Relaxed structures: Fm-3m BaTe(100) on R-3m BaSiF6(10-10)

2 cells of BaTe(100) on 1 of BaSiF6(10-10), with [010] along [0001]; the film is strained by +1.6% and −1.2% in the plane and +0.2% along its normal. The learned potential PET-MAD placed the film on the substrate, for up to three pairs of terminations. DFT then relaxed up to 6 Å on each side of the interface, with the rest of the substrate held and the rest of the film rigid, and the same atoms of each slab alone.

The interface (21 Ba, 54 F, 9 Si and 12 Te atoms), relaxed in r2SCAN+rVV10:
96
Lattice="6.9385 0 0 0 7.1311 0 0 0 53.76" pbc="T T F"
F 4.619 7.128 7.328
F 6.694 1.175 7.986
F 6.703 5.965 7.987
Si 5.69 0.002 8.622
Ba 2.178 0.002 8.803
F 4.68 1.203 9.349
F 4.688 5.926 9.351
F 0.153 3.567 9.451
F 2.195 2.389 9.988
F 2.198 4.743 9.987
F 6.655 0.005 10.066
Si 1.205 3.567 10.732
Ba 4.721 3.567 10.767
F 2.455 0 11.489
F 0.265 2.373 11.49
F 0.264 4.763 11.489
F 2.275 3.567 12.05
F 4.457 1.182 12.166
F 4.459 5.947 12.167
Ba 6.924 0.003 12.828
Si 3.466 0 12.861
F 2.47 1.187 13.543
F 4.782 3.566 13.545
F 2.47 5.944 13.543
F 4.469 0 14.229
F 6.782 2.378 14.231
F 6.782 4.753 14.231
Ba 2.313 3.566 14.916
Si 5.782 3.566 14.916
F 0.157 0 15.604
F 4.782 2.378 15.602
F 4.782 4.753 15.602
F 2.156 1.187 16.289
F 6.782 3.566 16.288
F 2.156 5.944 16.289
Si 1.156 0 16.975
Ba 4.626 0 16.975
F 0.157 1.187 17.661
F 2.47 3.566 17.662
F 0.157 5.944 17.661
F 2.156 0 18.346
F 4.469 2.378 18.348
F 4.469 4.753 18.348
Ba 0 3.566 19.034
Si 3.469 3.566 19.034
F 4.783 0 19.721
F 2.47 2.378 19.719
F 2.47 4.753 19.719
F 6.782 1.187 20.407
F 4.469 3.566 20.405
F 6.782 5.944 20.407
Si 5.781 0.008 21.093
Ba 2.31 7.127 21.097
F 4.777 1.2 21.749
F 4.785 5.954 21.785
F 0.044 3.481 21.918
F 2.046 4.706 22.396
F 6.78 0.018 22.465
F 2.062 2.321 22.551
Si 1.115 3.558 23.237
Ba 4.541 3.583 23.16
F 2.581 6.965 23.827
F 0.121 4.768 23.922
F 0.141 2.415 24.054
F 4.541 1.169 24.375
F 2.177 3.664 24.507
F 4.615 5.922 24.609
Si 3.583 0.029 25.189
Ba 0.17 7.107 25.227
F 2.561 1.22 25.764
F 2.681 6.042 26.053
F 4.667 0.212 26.489
Te 3.812 3.315 28.917
Te 0.269 6.881 28.858
Ba 3.705 6.855 28.898
Ba 0.335 3.324 29
Te 0.298 3.322 32.415
Ba 3.766 3.318 32.395
Ba 0.277 6.887 32.404
Te 3.748 6.886 32.418
Ba 0.275 3.325 35.92
Te 3.745 3.325 35.92
Te 0.275 6.89 35.92
Ba 3.745 6.89 35.92
Te 0.275 3.325 39.438
Ba 3.745 3.325 39.438
Ba 0.275 6.89 39.438
Te 3.745 6.89 39.438
Te 3.748 3.329 42.936
Te 0.279 6.894 42.936
Ba 0.278 3.329 42.959
Ba 3.747 6.894 42.959
Te 0.279 3.329 46.437
Ba 3.747 3.327 46.356
Ba 0.277 6.893 46.356
Te 3.748 6.895 46.437

The strained slab of Fm-3m BaTe(100) alone (12 Ba and 12 Te atoms), relaxed in r2SCAN+rVV10:
24
Lattice="6.9385 0 0 0 7.1311 0 0 0 30.72" pbc="T T F"
Te 3.696 3.336 6.6
Te 0.226 6.901 6.603
Ba 0.226 3.334 6.682
Ba 3.694 6.896 6.683
Te 0.225 3.334 10.104
Ba 3.694 3.331 10.08
Ba 0.224 6.897 10.08
Te 3.694 6.899 10.103
Ba 0.224 3.33 13.603
Te 3.693 3.33 13.603
Te 0.224 6.896 13.603
Ba 3.693 6.896 13.603
Te 0.224 3.33 17.121
Ba 3.693 3.33 17.121
Ba 0.224 6.896 17.121
Te 3.693 6.896 17.121
Ba 0.226 3.334 20.642
Te 3.697 3.334 20.619
Te 0.228 6.899 20.619
Ba 3.696 6.9 20.642
Ba 3.695 3.333 24.039
Ba 0.226 6.898 24.039
Te 0.227 3.335 24.12
Te 3.696 6.9 24.12
